Relaxed structures from a DFT study of these cases:
- tetrakis(dimethylamido)hafnium adsorbed on a full inhibitor layer of ethanol (bound by EtOH → C2H5O* + ½ H2; 4.7 per nm²) on bare Cu(111)
- the reaction [C2H5O]* + Hf(NMe2)4 → NMe2* + [C2H5O]Hf(NMe2)3 (Hf(NMe2)4 = tetrakis(dimethylamido)hafnium) at a full inhibitor layer of ethanol (bound by EtOH → C2H5O* + ½ H2; 4.7 per nm²) on bare Cu(111)
- the reaction Hf(NMe2)4 → Hf(NMe2)3* + NMe2* (Hf(NMe2)4 = tetrakis(dimethylamido)hafnium) at a full inhibitor layer of ethanol (bound by EtOH → C2H5O* + ½ H2; 4.7 per nm²) on bare Cu(111)
- the reaction Hf(NMe2)4 → C8H23HfN4* + H* (by C-H scission; Hf(NMe2)4 = tetrakis(dimethylamido)hafnium) at a full inhibitor layer of ethanol (bound by EtOH → C2H5O* + ½ H2; 4.7 per nm²) on bare Cu(111)
- tetrakis(dimethylamido)hafnium adsorbed on a full inhibitor layer of ethanol (bound by EtOH → C2H5O* + ½ H2; 4.7 per nm²), less one molecule per cell, on bare Cu(111)
- the reaction [C2H5O]* + Hf(NMe2)4 → NMe2* + [C2H5O]Hf(NMe2)3 (Hf(NMe2)4 = tetrakis(dimethylamido)hafnium) at a full inhibitor layer of ethanol (bound by EtOH → C2H5O* + ½ H2; 4.7 per nm²), less one molecule per cell, on bare Cu(111)
- the reaction Hf(NMe2)4 → Hf(NMe2)3* + NMe2* (Hf(NMe2)4 = tetrakis(dimethylamido)hafnium) at a full inhibitor layer of ethanol (bound by EtOH → C2H5O* + ½ H2; 4.7 per nm²), less one molecule per cell, on bare Cu(111)
- the reaction Hf(NMe2)4 → C8H23HfN4* + H* (by C-H scission; Hf(NMe2)4 = tetrakis(dimethylamido)hafnium) at a full inhibitor layer of ethanol (bound by EtOH → C2H5O* + ½ H2; 4.7 per nm²), less one molecule per cell, on bare Cu(111)

They can include metastable forms and reference structures, such as a clean host or a free molecule. Learned potentials proposed many of the starting structures, and made any amorphous part.

A slab (C14Cu108H35O7), relaxed in r2SCAN+rVV10 with the first 54 atoms held:
164
Lattice="13.0813 0 0 -6.5407 11.3288 0 0 0 25" pbc="T T F"
Cu 2.907 0 6
Cu 7.267 0 6
Cu 11.628 0 6
Cu 0.727 1.259 6
Cu 5.087 1.259 6
Cu 9.448 1.259 6
Cu -1.454 2.518 6
Cu 2.907 2.518 6
Cu 7.267 2.518 6
Cu 0.727 3.776 6
Cu 5.087 3.776 6
Cu 9.448 3.776 6
Cu -1.454 5.035 6
Cu 2.907 5.035 6
Cu 7.267 5.035 6
Cu -3.634 6.294 6
Cu 0.727 6.294 6
Cu 5.087 6.294 6
Cu -1.454 7.553 6
Cu 2.907 7.553 6
Cu 7.267 7.553 6
Cu -3.634 8.811 6
Cu 0.727 8.811 6
Cu 5.087 8.811 6
Cu -5.814 10.07 6
Cu -1.453 10.07 6
Cu 2.907 10.07 6
Cu 1.454 0 8.056
Cu 5.814 0 8.056
Cu 10.174 0 8.056
Cu -0.727 1.259 8.056
Cu 3.634 1.259 8.056
Cu 7.994 1.259 8.056
Cu 1.454 2.518 8.056
Cu 5.814 2.518 8.056
Cu 10.174 2.518 8.056
Cu -0.727 3.776 8.056
Cu 3.634 3.776 8.056
Cu 7.994 3.776 8.056
Cu -2.907 5.035 8.056
Cu 1.454 5.035 8.056
Cu 5.814 5.035 8.056
Cu -0.727 6.294 8.056
Cu 3.634 6.294 8.056
Cu 7.994 6.294 8.056
Cu -2.907 7.553 8.056
Cu 1.454 7.553 8.056
Cu 5.814 7.553 8.056
Cu -5.087 8.811 8.056
Cu -0.727 8.811 8.056
Cu 3.634 8.811 8.056
Cu -2.907 10.07 8.056
Cu 1.454 10.07 8.056
Cu 5.814 10.07 8.056
Cu 2.168 1.24 10.12
Cu 6.518 1.25 10.088
Cu 10.885 1.26 10.081
Cu 4.344 2.501 10.096
Cu 8.726 2.504 10.103
Cu 2.171 3.76 10.106
Cu 6.518 3.764 10.094
Cu 10.885 3.756 10.088
Cu 0.001 5.013 10.077
Cu 4.355 5.019 10.148
Cu 8.724 5.005 10.096
Cu -2.185 6.298 10.079
Cu 2.177 6.278 10.097
Cu 6.531 6.289 10.082
Cu -0.015 7.542 10.131
Cu 4.351 7.531 10.107
Cu 8.698 7.551 10.119
Cu -2.188 8.805 10.091
Cu 2.168 8.798 10.087
Cu 6.531 8.796 10.109
Cu -0.015 10.046 10.103
Cu 4.342 10.035 10.109
Cu -4.35 10.056 10.095
Cu -2.188 11.317 10.148
Cu 2.189 11.321 10.123
Cu 6.537 11.321 10.073
Cu -0.008 2.499 10.172
Cu 7.25 0.015 12.093
Cu -1.435 2.51 12.146
Cu 2.847 2.493 12.113
Cu 7.267 2.505 12.084
Cu -1.492 5.039 12.057
Cu 7.276 5.002 12.094
Cu 0.667 6.308 12.109
Cu 9.426 6.253 12.103
Cu 2.923 7.514 12.109
Cu -3.661 8.759 12.139
Cu 0.701 8.817 12.142
Cu 5.068 8.872 12.148
Cu 7.259 10.042 12.068
Cu 5.056 11.317 12.05
Cu 5.124 1.225 12.192
Cu 9.399 1.205 12.194
Cu 0.664 1.256 12.212
Cu 0.678 3.738 12.177
Cu 5.138 3.782 12.181
Cu 9.405 3.825 12.2
Cu 2.954 5.035 12.153
Cu 5.09 6.243 12.16
Cu -1.469 7.491 12.168
Cu 7.319 7.51 12.172
Cu -1.412 10.088 12.185
Cu 2.904 10.092 12.184
Cu -3.598 11.292 12.162
O 4.26 2.534 13.517
O 10.198 2.515 13.515
O 1.444 5.084 13.495
O 5.797 7.591 13.507
O 2.17 8.734 13.535
O -2.199 8.804 13.535
O -5.113 11.236 13.553
H 6.528 10.273 14.666
C -5.544 10.69 14.798
C 4.296 2.604 14.932
C 10.374 2.552 14.923
C 1.2 5.26 14.886
C 5.825 7.532 14.928
C 2.066 8.843 14.948
H 1.368 10.871 14.879
H 6.366 3.134 15.002
H 5.875 5.387 15.015
H 0.337 5.929 15.008
C -2.183 8.713 14.951
H 6.062 1.402 15.136
H 0.05 3.468 15.094
H 4.25 6.078 15.062
H -4.882 9.856 15.063
H 3.113 10.719 15.106
H 10.883 1.63 15.236
H 11.03 3.397 15.167
H 3.925 3.589 15.245
H -2.738 10.774 15.188
H 3.616 1.845 15.337
H 8.574 3.64 15.314
H 2.069 5.756 15.336
H 6.86 7.664 15.267
H -1.375 8.034 15.255
H -3.128 8.266 15.286
H 1.114 8.4 15.269
H 5.235 8.367 15.329
H -1 10.474 15.285
H 8.386 1.88 15.357
C 5.7 2.387 15.438
H 1.77 3.252 15.394
C 5.276 6.21 15.415
H 2.874 8.257 15.407
C 2.145 10.289 15.384
C 0.931 3.929 15.545
H 0.3 1.216 15.624
C 9.048 2.704 15.623
C -1.981 10.082 15.564
C 0.967 0.397 15.897
H 1.961 0.808 16.082
H 5.75 2.465 16.527
H 5.286 6.154 16.507
H 2.009 10.386 16.464
H 0.761 4.043 16.619
H 9.171 2.716 16.709
H -2.047 10.043 16.655
H -5.936 11.276 16.825

A slab (C22Cu108H59HfN4O7), relaxed in r2SCAN+rVV10 with the first 54 atoms held:
201
Lattice="13.0813 0 0 -6.5407 11.3288 0 0 0 30" pbc="T T F"
Cu 2.907 0 6
Cu 7.267 0 6
Cu 11.628 0 6
Cu 0.727 1.259 6
Cu 5.087 1.259 6
Cu 9.448 1.259 6
Cu -1.454 2.518 6
Cu 2.907 2.518 6
Cu 7.267 2.518 6
Cu 0.727 3.776 6
Cu 5.087 3.776 6
Cu 9.448 3.776 6
Cu -1.454 5.035 6
Cu 2.907 5.035 6
Cu 7.267 5.035 6
Cu -3.634 6.294 6
Cu 0.727 6.294 6
Cu 5.087 6.294 6
Cu -1.454 7.553 6
Cu 2.907 7.553 6
Cu 7.267 7.553 6
Cu -3.634 8.811 6
Cu 0.727 8.811 6
Cu 5.087 8.811 6
Cu -5.814 10.07 6
Cu -1.453 10.07 6
Cu 2.907 10.07 6
Cu 1.454 0 8.056
Cu 5.814 0 8.056
Cu 10.174 0 8.056
Cu -0.727 1.259 8.056
Cu 3.634 1.259 8.056
Cu 7.994 1.259 8.056
Cu 1.454 2.518 8.056
Cu 5.814 2.518 8.056
Cu 10.174 2.518 8.056
Cu -0.727 3.776 8.056
Cu 3.634 3.776 8.056
Cu 7.994 3.776 8.056
Cu -2.907 5.035 8.056
Cu 1.454 5.035 8.056
Cu 5.814 5.035 8.056
Cu -0.727 6.294 8.056
Cu 3.634 6.294 8.056
Cu 7.994 6.294 8.056
Cu -2.907 7.553 8.056
Cu 1.454 7.553 8.056
Cu 5.814 7.553 8.056
Cu -5.087 8.811 8.056
Cu -0.727 8.811 8.056
Cu 3.634 8.811 8.056
Cu -2.907 10.07 8.056
Cu 1.454 10.07 8.056
Cu 5.814 10.07 8.056
Cu 2.181 1.246 10.099
Cu 6.528 1.223 10.129
Cu -0.033 2.51 10.097
Cu 4.352 2.485 10.081
Cu 8.711 2.493 10.052
Cu 2.2 3.762 10.116
Cu 6.538 3.772 10.085
Cu 10.905 3.762 10.098
Cu -0.015 5.034 10.092
Cu 4.339 5.017 10.08
Cu 8.716 5.03 10.073
Cu -2.196 6.267 10.136
Cu 2.167 6.275 10.082
Cu 6.544 6.296 10.076
Cu -0.013 7.539 10.116
Cu 8.714 7.545 10.117
Cu 4.351 7.563 10.104
Cu -2.189 8.799 10.081
Cu 2.183 8.793 10.096
Cu 6.546 8.794 10.134
Cu -0.017 10.063 10.108
Cu 4.347 10.076 10.119
Cu -2.196 11.307 10.121
Cu 2.169 11.305 10.103
Cu 6.525 11.302 10.093
Cu 10.918 1.274 10.169
Cu -4.38 10.07 10.164
Cu 0.756 3.748 12.041
Cu 9.386 3.719 12.027
Cu 0.694 1.268 12.065
Cu 5.137 1.263 12.143
Cu 9.419 1.27 12.108
Cu 7.26 2.499 12.106
Cu 5.093 3.777 12.073
Cu 7.232 4.976 12.109
Cu 9.443 6.219 12.147
Cu 0.697 6.268 12.134
Cu 5.082 6.26 12.051
Cu -1.461 7.484 12.142
Cu 2.913 7.523 12.123
Cu 5.054 8.735 12.147
Cu -3.684 8.802 12.139
Cu 0.689 8.754 12.081
Cu -1.465 10.07 12.134
Cu 2.918 10.053 12.14
Cu 7.247 0.025 12.221
Cu 11.58 0.074 12.168
Cu 2.885 2.549 12.168
Cu -1.462 5.008 12.174
Cu 2.921 5.005 12.185
Cu 7.229 7.545 12.183
Cu -5.801 10.076 12.215
Cu -3.684 11.314 12.202
Cu 11.607 2.545 12.381
O 3.718 1.31 13.547
O -2.245 8.69 13.535
O 1.433 9.897 13.54
O 5.632 10.059 13.523
O 7.9 6.249 13.6
O 2.357 6.318 13.638
N -1.423 3.941 13.861
H 0.69 3.967 14.147
H 9.561 4.024 14.213
H 9.671 1.746 14.63
H 5.029 3.446 14.592
C -0.243 4.216 14.674
C 10.515 4.217 14.722
H 6.201 5.971 14.73
H 3.984 9.76 14.712
H 7.341 4.633 14.761
C 7.273 5.729 14.776
H 4.013 5.944 14.813
H -3.077 7.326 14.819
H 0.93 8.359 14.815
C 5.04 10.038 14.823
H -0.234 1.402 14.881
C 4.095 1.529 14.905
H -0.189 5.28 14.943
C 3.066 6.501 14.863
C -2.532 8.274 14.867
C 1.182 9.426 14.865
H -0.818 10.164 14.862
H 3.305 3.528 14.979
H -2.564 5.268 15.042
H 3.331 7.561 14.972
H -4.296 9.473 15.025
H 5.041 1.013 15.094
H 7.31 2.237 15.129
H 1.041 0.204 15.155
H 1.411 1.934 15.21
C 4.236 3.002 15.207
H 5.061 11.047 15.24
H 8.903 0.311 15.272
H 5.781 8.078 15.271
H -1.587 8.093 15.395
C 0.655 1.183 15.482
C 9.214 1.323 15.539
H 2.1 9.516 15.461
C 0.062 10.209 15.504
H 3.337 1.08 15.552
H -0.258 3.636 15.609
H 10.548 3.597 15.63
C -3.367 9.311 15.58
H -2.84 10.263 15.642
H 0.342 11.253 15.626
C 5.747 9.067 15.733
H 6.769 9.396 15.931
C 8.022 2.16 15.958
H 2.008 4.994 16.001
C 2.271 6.051 16.069
C 7.862 6.257 16.065
H 7.843 7.345 16.086
H 8.339 3.168 16.235
H 8.891 5.924 16.202
H 1.346 6.623 16.169
H 4.485 3.165 16.26
H -0.194 9.801 16.486
O 10.177 1.25 16.554
H -3.616 8.986 16.594
H 5.225 8.985 16.691
H 7.514 1.716 16.818
N 0.352 1.207 16.898
H 7.273 5.887 16.91
H 2.863 6.196 16.978
H -4.594 11.254 17.455
H 2.306 1.657 17.581
H -0.552 5.36 17.641
C 1.513 0.904 17.71
Hf 11.635 1.604 17.756
H 0.623 4.084 17.998
H 10.113 4.917 18.117
C -0.315 4.533 18.33
N -1.366 3.545 18.359
H 3.858 10.301 18.417
H 1.248 0.88 18.772
H 9.662 3.344 18.793
C 10.449 4.108 18.786
H -0.149 4.977 19.324
N 11.444 0.478 19.447
C 4.274 10.501 19.409
H 4.985 9.693 19.643
H -2.573 4.523 19.803
H 3.449 10.428 20.133
C 11.929 0.804 20.769
H -0.723 1.808 20.782
H 12.704 0.099 21.108
H 11.121 0.775 21.516

A slab (C22Cu108H59HfN4O7), relaxed in r2SCAN+rVV10 with the first 54 atoms held:
201
Lattice="13.0813 0 0 -6.5407 11.3288 0 0 0 30" pbc="T T F"
Cu 2.907 0 6
Cu 7.267 0 6
Cu 11.628 0 6
Cu 0.727 1.259 6
Cu 5.087 1.259 6
Cu 9.448 1.259 6
Cu -1.454 2.518 6
Cu 2.907 2.518 6
Cu 7.267 2.518 6
Cu 0.727 3.776 6
Cu 5.087 3.776 6
Cu 9.448 3.776 6
Cu -1.454 5.035 6
Cu 2.907 5.035 6
Cu 7.267 5.035 6
Cu -3.634 6.294 6
Cu 0.727 6.294 6
Cu 5.087 6.294 6
Cu -1.454 7.553 6
Cu 2.907 7.553 6
Cu 7.267 7.553 6
Cu -3.634 8.811 6
Cu 0.727 8.811 6
Cu 5.087 8.811 6
Cu -5.814 10.07 6
Cu -1.453 10.07 6
Cu 2.907 10.07 6
Cu 1.454 0 8.056
Cu 5.814 0 8.056
Cu 10.174 0 8.056
Cu -0.727 1.259 8.056
Cu 3.634 1.259 8.056
Cu 7.994 1.259 8.056
Cu 1.454 2.518 8.056
Cu 5.814 2.518 8.056
Cu 10.174 2.518 8.056
Cu -0.727 3.776 8.056
Cu 3.634 3.776 8.056
Cu 7.994 3.776 8.056
Cu -2.907 5.035 8.056
Cu 1.454 5.035 8.056
Cu 5.814 5.035 8.056
Cu -0.727 6.294 8.056
Cu 3.634 6.294 8.056
Cu 7.994 6.294 8.056
Cu -2.907 7.553 8.056
Cu 1.454 7.553 8.056
Cu 5.814 7.553 8.056
Cu -5.087 8.811 8.056
Cu -0.727 8.811 8.056
Cu 3.634 8.811 8.056
Cu -2.907 10.07 8.056
Cu 1.454 10.07 8.056
Cu 5.814 10.07 8.056
Cu 2.172 1.25 10.087
Cu 6.523 1.234 10.125
Cu 10.914 1.247 10.129
Cu -0.049 2.515 10.114
Cu 4.35 2.488 10.087
Cu 8.718 2.522 10.081
Cu 2.188 3.762 10.118
Cu 6.536 3.783 10.086
Cu 10.883 3.753 10.106
Cu 0.008 5.032 10.076
Cu 4.335 5.021 10.087
Cu 8.729 5.001 10.133
Cu -2.208 6.293 10.1
Cu 2.174 6.282 10.091
Cu 6.551 6.286 10.08
Cu -0.001 7.535 10.124
Cu 8.714 7.543 10.109
Cu 4.36 7.562 10.119
Cu -2.181 8.802 10.078
Cu 2.183 8.793 10.1
Cu 6.541 8.793 10.128
Cu -4.369 10.069 10.146
Cu -0.015 10.055 10.101
Cu 4.351 10.064 10.127
Cu -2.187 11.321 10.124
Cu 2.164 11.299 10.079
Cu 6.532 11.309 10.085
Cu 9.41 1.216 12.031
Cu -1.419 5.042 12.037
Cu 0.686 1.288 12.078
Cu 7.261 2.515 12.091
Cu 2.864 2.555 12.145
Cu 0.707 3.753 12.097
Cu 5.088 3.78 12.084
Cu 7.231 4.953 12.143
Cu 5.092 6.256 12.07
Cu -1.444 7.498 12.145
Cu 2.946 7.548 12.137
Cu 7.242 7.552 12.148
Cu -3.654 8.802 12.123
Cu 0.702 8.756 12.096
Cu -1.464 10.088 12.123
Cu 2.857 0.002 12.17
Cu 7.236 0.041 12.163
Cu 11.6 0.045 12.152
Cu 5.137 1.288 12.189
Cu 9.451 3.721 12.238
Cu 2.924 4.991 12.179
Cu -3.583 6.237 12.15
Cu 0.693 6.252 12.177
Cu 5.064 8.738 12.194
Cu -5.762 10.082 12.164
Cu 2.926 10.052 12.154
Cu -1.455 2.53 12.323
O 3.634 1.297 13.536
O 7.997 6.241 13.516
O 2.202 6.34 13.543
O -2.192 8.751 13.541
O 1.325 10.004 13.528
O 5.837 10.076 13.503
N 10.466 3.156 13.875
H 9.443 1.314 14.169
H -1.636 5.019 14.166
C 9.871 2.148 14.746
H 3.926 3.691 14.74
C -2.055 4.184 14.746
H 5.641 5.706 14.686
H -4.609 8.656 14.712
H -0.904 10.992 14.675
H 3.652 10.547 14.82
C 3.491 1.592 14.919
C 7.769 5.929 14.886
C -2.478 8.469 14.904
C 0.912 9.859 14.884
C 5.766 10.285 14.907
H 7.954 4.856 15.034
C 2.329 6.341 14.957
H -2.502 7.378 15.04
H 0.402 8.894 14.996
H 12.568 0.001 15.12
H 2.424 1.737 15.133
H 5.342 2.688 15.084
H 6.159 7.341 15.132
H -3.782 10.159 15.13
H 7.035 0.626 15.168
H 1.371 4.428 15.188
H 3.342 6.009 15.22
H 9.054 2.575 15.349
C 4.279 2.824 15.308
C 6.354 6.277 15.293
H 2.216 7.37 15.321
H 4.147 8.91 15.265
C -3.798 9.082 15.311
C -0.004 10.99 15.299
H 10.614 1.721 15.438
H -1.245 3.784 15.369
H 10.258 4.604 15.415
H 0.287 5.815 15.366
H 6.513 9.652 15.404
C 4.376 9.971 15.403
H 3.831 0.728 15.504
H 8.491 6.48 15.502
H -1.668 8.861 15.531
H 1.8 9.835 15.527
C 1.29 5.443 15.589
H 0.071 2.016 16.148
H 6.18 6.041 16.347
H -0.303 10.889 16.347
H 4.165 3.036 16.375
H -4.01 8.906 16.37
H 4.256 10.235 16.457
H 1.512 0.017 16.562
H 8.947 0.485 16.726
H 1.415 5.405 16.674
C 0.093 2.177 17.238
H 0.919 2.875 17.444
H -0.84 2.685 17.512
C 1.472 0.257 17.632
H 7.345 2.136 17.653
C 8.848 0.594 17.813
H 9.003 2.743 17.807
H 2.355 0.878 17.855
N 0.246 0.94 17.974
C 8.307 1.971 18.145
H 5.173 9.031 18.146
H 1.602 11.15 18.147
H -4.981 10.655 18.195
O 10.089 0.371 18.413
H 6.535 8.199 18.905
C 5.597 8.737 19.112
Hf 11.84 0.394 19.241
H 8.17 2.08 19.223
H 4.9 8.02 19.571
N 5.823 9.895 19.956
H 0.624 2.707 20.339
N 11.899 1.737 20.76
C -0.209 2.769 21.041
H -0.648 3.776 20.963
H 7.342 9.012 21.128
C 6.376 9.527 21.24
H 10.034 1.019 21.423
H 10.252 2.765 21.617
C 10.769 1.795 21.666
H 5.711 8.846 21.792
H 6.537 10.415 21.853
H 0.197 2.673 22.059
H 11.077 1.638 22.71

A slab (C14Cu108H35O7), relaxed in r2SCAN+rVV10 with the first 54 atoms held:
164
Lattice="13.0813 0 0 -6.5407 11.3288 0 0 0 25" pbc="T T F"
Cu 2.907 0 6
Cu 7.267 0 6
Cu 11.628 0 6
Cu 0.727 1.259 6
Cu 5.087 1.259 6
Cu 9.448 1.259 6
Cu -1.454 2.518 6
Cu 2.907 2.518 6
Cu 7.267 2.518 6
Cu 0.727 3.776 6
Cu 5.087 3.776 6
Cu 9.448 3.776 6
Cu -1.454 5.035 6
Cu 2.907 5.035 6
Cu 7.267 5.035 6
Cu -3.634 6.294 6
Cu 0.727 6.294 6
Cu 5.087 6.294 6
Cu -1.454 7.553 6
Cu 2.907 7.553 6
Cu 7.267 7.553 6
Cu -3.634 8.811 6
Cu 0.727 8.811 6
Cu 5.087 8.811 6
Cu -5.814 10.07 6
Cu -1.453 10.07 6
Cu 2.907 10.07 6
Cu 1.454 0 8.056
Cu 5.814 0 8.056
Cu 10.174 0 8.056
Cu -0.727 1.259 8.056
Cu 3.634 1.259 8.056
Cu 7.994 1.259 8.056
Cu 1.454 2.518 8.056
Cu 5.814 2.518 8.056
Cu 10.174 2.518 8.056
Cu -0.727 3.776 8.056
Cu 3.634 3.776 8.056
Cu 7.994 3.776 8.056
Cu -2.907 5.035 8.056
Cu 1.454 5.035 8.056
Cu 5.814 5.035 8.056
Cu -0.727 6.294 8.056
Cu 3.634 6.294 8.056
Cu 7.994 6.294 8.056
Cu -2.907 7.553 8.056
Cu 1.454 7.553 8.056
Cu 5.814 7.553 8.056
Cu -5.087 8.811 8.056
Cu -0.727 8.811 8.056
Cu 3.634 8.811 8.056
Cu -2.907 10.07 8.056
Cu 1.454 10.07 8.056
Cu 5.814 10.07 8.056
Cu 2.179 1.245 10.084
Cu 6.523 1.232 10.134
Cu 10.913 1.229 10.135
Cu -0.024 2.508 10.083
Cu 4.353 2.488 10.086
Cu 8.712 2.506 10.058
Cu 10.904 3.747 10.091
Cu 2.187 3.759 10.119
Cu 6.538 3.78 10.089
Cu -0.002 5.036 10.083
Cu 4.331 5.016 10.082
Cu 8.712 5.033 10.085
Cu -2.206 6.294 10.117
Cu 2.165 6.282 10.092
Cu 6.541 6.287 10.082
Cu -0.009 7.533 10.131
Cu 8.714 7.544 10.118
Cu 4.349 7.561 10.114
Cu -2.177 8.8 10.083
Cu 2.182 8.794 10.103
Cu 6.538 8.787 10.116
Cu -4.37 10.065 10.138
Cu -0.007 10.059 10.104
Cu -2.182 11.317 10.117
Cu 2.172 11.302 10.093
Cu 6.517 11.307 10.114
Cu 4.36 10.082 10.172
Cu 0.725 1.278 12.059
Cu 9.401 1.278 12.064
Cu 7.272 2.519 12.111
Cu 9.434 3.74 12.068
Cu 0.704 3.759 12.084
Cu 5.089 3.776 12.082
Cu -1.462 5.004 12.098
Cu 7.225 4.96 12.14
Cu 5.078 6.25 12.065
Cu 2.926 7.541 12.142
Cu 7.235 7.544 12.146
Cu 0.69 8.741 12.098
Cu -3.65 8.787 12.121
Cu -1.448 10.093 12.118
Cu 7.249 0.047 12.181
Cu 5.143 1.286 12.187
Cu -1.464 2.566 12.191
Cu 2.873 2.557 12.153
Cu 2.92 4.988 12.174
Cu -3.587 6.22 12.169
Cu 0.661 6.237 12.181
Cu -1.463 7.479 12.186
Cu 5.041 8.722 12.174
Cu -5.763 10.076 12.153
Cu 2.909 10.061 12.163
Cu -3.676 11.312 12.152
Cu 11.565 0.035 12.304
O 3.623 1.262 13.522
O 8 6.224 13.518
O 2.167 6.306 13.535
O -2.188 8.853 13.54
O 5.911 9.875 13.519
O 1.346 9.973 13.516
O 11.673 1.459 13.792
H 9.753 1.701 14.547
H -2.16 3.894 14.719
H -4.564 8.514 14.698
H 6.111 0.128 14.85
H 3.92 3.576 14.839
H 5.825 5.303 14.795
C 3.533 1.462 14.927
C 10.81 1.747 14.873
C 7.903 5.843 14.887
C 2.21 6.188 14.95
C -2.451 8.796 14.937
C 0.994 9.849 14.891
C 5.843 9.927 14.935
H -4.09 10.199 14.914
H 3.737 10.295 14.939
H 1.49 4.158 14.962
H 8.258 4.808 14.984
H 0.251 9.049 14.989
H 5.364 2.587 15.088
H 0.227 5.378 15.146
H 4.166 8.585 15.071
H 2.472 1.56 15.197
C -3.882 9.177 15.239
H 7.738 0.619 15.332
H 3.24 5.952 15.251
H 6.116 6.987 15.256
H -2.244 7.775 15.288
H 6.134 10.934 15.257
H 3.925 0.572 15.436
C 4.307 2.69 15.352
C 1.252 5.12 15.427
C 6.477 5.962 15.377
H 1.949 7.158 15.391
H 6.562 9.216 15.355
C 4.442 9.595 15.393
C 0.451 11.155 15.426
C 11.094 3.111 15.466
H 8.572 6.479 15.48
H -1.765 9.472 15.46
H 1.879 9.543 15.458
H 10.939 0.978 15.648
H -0.944 3.173 15.785
H 10.45 3.304 16.329
H -4.093 9.1 16.31
H 4.227 2.849 16.431
H 6.402 5.686 16.432
H 1.302 5.006 16.513
H 4.351 9.657 16.481
H 0.169 11.063 16.479

A slab (C14Cu108H35O7), relaxed in r2SCAN+rVV10 with the first 54 atoms held:
164
Lattice="13.0813 0 0 -6.5407 11.3288 0 0 0 25" pbc="T T F"
Cu 2.907 0 6
Cu 7.267 0 6
Cu 11.628 0 6
Cu 0.727 1.259 6
Cu 5.087 1.259 6
Cu 9.448 1.259 6
Cu -1.454 2.518 6
Cu 2.907 2.518 6
Cu 7.267 2.518 6
Cu 0.727 3.776 6
Cu 5.087 3.776 6
Cu 9.448 3.776 6
Cu -1.454 5.035 6
Cu 2.907 5.035 6
Cu 7.267 5.035 6
Cu -3.634 6.294 6
Cu 0.727 6.294 6
Cu 5.087 6.294 6
Cu -1.454 7.553 6
Cu 2.907 7.553 6
Cu 7.267 7.553 6
Cu -3.634 8.811 6
Cu 0.727 8.811 6
Cu 5.087 8.811 6
Cu -5.814 10.07 6
Cu -1.453 10.07 6
Cu 2.907 10.07 6
Cu 1.454 0 8.056
Cu 5.814 0 8.056
Cu 10.174 0 8.056
Cu -0.727 1.259 8.056
Cu 3.634 1.259 8.056
Cu 7.994 1.259 8.056
Cu 1.454 2.518 8.056
Cu 5.814 2.518 8.056
Cu 10.174 2.518 8.056
Cu -0.727 3.776 8.056
Cu 3.634 3.776 8.056
Cu 7.994 3.776 8.056
Cu -2.907 5.035 8.056
Cu 1.454 5.035 8.056
Cu 5.814 5.035 8.056
Cu -0.727 6.294 8.056
Cu 3.634 6.294 8.056
Cu 7.994 6.294 8.056
Cu -2.907 7.553 8.056
Cu 1.454 7.553 8.056
Cu 5.814 7.553 8.056
Cu -5.087 8.811 8.056
Cu -0.727 8.811 8.056
Cu 3.634 8.811 8.056
Cu -2.907 10.07 8.056
Cu 1.454 10.07 8.056
Cu 5.814 10.07 8.056
Cu 4.362 -0.001 10.09
Cu 8.716 0.009 10.095
Cu 2.173 1.236 10.06
Cu 10.892 1.242 10.12
Cu 6.528 1.259 10.101
Cu -0.018 2.522 10.127
Cu 4.366 2.508 10.085
Cu 8.701 2.506 10.126
Cu 2.175 3.77 10.077
Cu 6.548 3.769 10.133
Cu 10.896 3.772 10.113
Cu 0.002 5.028 10.126
Cu 4.361 5.015 10.139
Cu 8.719 5.018 10.125
Cu -2.192 6.281 10.116
Cu 2.163 6.281 10.126
Cu 6.524 6.281 10.102
Cu -0.005 7.514 10.13
Cu 8.715 7.542 10.07
Cu 4.361 7.551 10.119
Cu -2.173 8.779 10.092
Cu 2.171 8.783 10.079
Cu 6.513 8.804 10.137
Cu 4.355 10.049 10.115
Cu -4.396 10.058 10.09
Cu -0.015 10.059 10.063
Cu 6.519 11.314 10.086
Cu 11.604 0.011 12.137
Cu 0.757 1.243 12.082
Cu 5.036 1.17 12.15
Cu 2.892 2.453 12.053
Cu 9.403 3.789 12.147
Cu -1.489 4.988 12.129
Cu 2.957 4.98 12.122
Cu -3.607 6.32 12.124
Cu 2.838 7.604 12.13
Cu 7.274 7.6 12.081
Cu 0.697 8.846 12.099
Cu -3.614 8.851 12.082
Cu -1.463 10.063 12.108
Cu 2.842 10.077 12.084
Cu -3.638 11.313 12.11
Cu 0.701 11.286 12.098
Cu 9.393 1.175 12.177
Cu -1.384 2.491 12.165
Cu 7.27 2.471 12.181
Cu 0.726 3.704 12.164
Cu 5.057 3.761 12.176
Cu 7.227 4.988 12.165
Cu 5.094 6.242 12.158
Cu 0.721 6.359 12.238
Cu -1.484 7.627 12.184
Cu 5.043 8.789 12.231
Cu -5.736 10.078 12.175
O 10.187 2.503 13.496
O 1.547 4.97 13.5
O 7.963 6.349 13.488
O 5.89 10.176 13.547
O 5.698 2.422 13.564
O -1.121 6.274 13.593
O 4.227 7.393 13.57
H -0.029 1.119 14.74
H 4.613 0.231 14.789
H 1.373 0.059 14.9
C 5.277 2.279 14.917
C 10.172 2.459 14.917
C 1.621 4.891 14.917
H -2.697 6.002 14.895
C -1.644 6.316 14.912
C 7.72 6.66 14.856
H 6.831 7.299 14.914
H 1.929 7.901 14.853
H -2.095 8.422 14.909
H 2.931 9.352 14.894
C 6.013 10.375 14.947
H 8.028 2.387 15.014
H 4.256 2.677 15.007
H 1.528 2.753 15.028
C 4.044 7.508 14.972
H 8.811 0.804 15.078
H -0.05 3.548 15.08
H 6.313 0.414 15.235
H 6.652 4.849 15.229
H 2.674 4.926 15.22
H 8.568 7.238 15.245
C 0.353 0.234 15.255
H 11.034 1.874 15.262
H 10.292 3.481 15.301
H 1.122 5.772 15.342
C 2.825 8.341 15.302
C 5.315 0.835 15.372
C 8.885 1.841 15.416
C 0.988 3.617 15.421
H 3.951 6.503 15.4
H 4.934 7.965 15.417
H 6.441 9.47 15.396
H 5.01 10.519 15.37
H -1.101 5.588 15.53
C -1.523 7.704 15.505
H -0.479 8.03 15.507
H 5.925 2.89 15.556
H 8.378 4.752 15.608
C 7.498 5.397 15.653
H 0.382 0.44 16.329
H 5.045 0.761 16.429
H 2.68 8.412 16.384
H 8.835 1.862 16.508
H 1.005 3.574 16.514
H -1.897 7.723 16.533
H 7.281 5.623 16.7
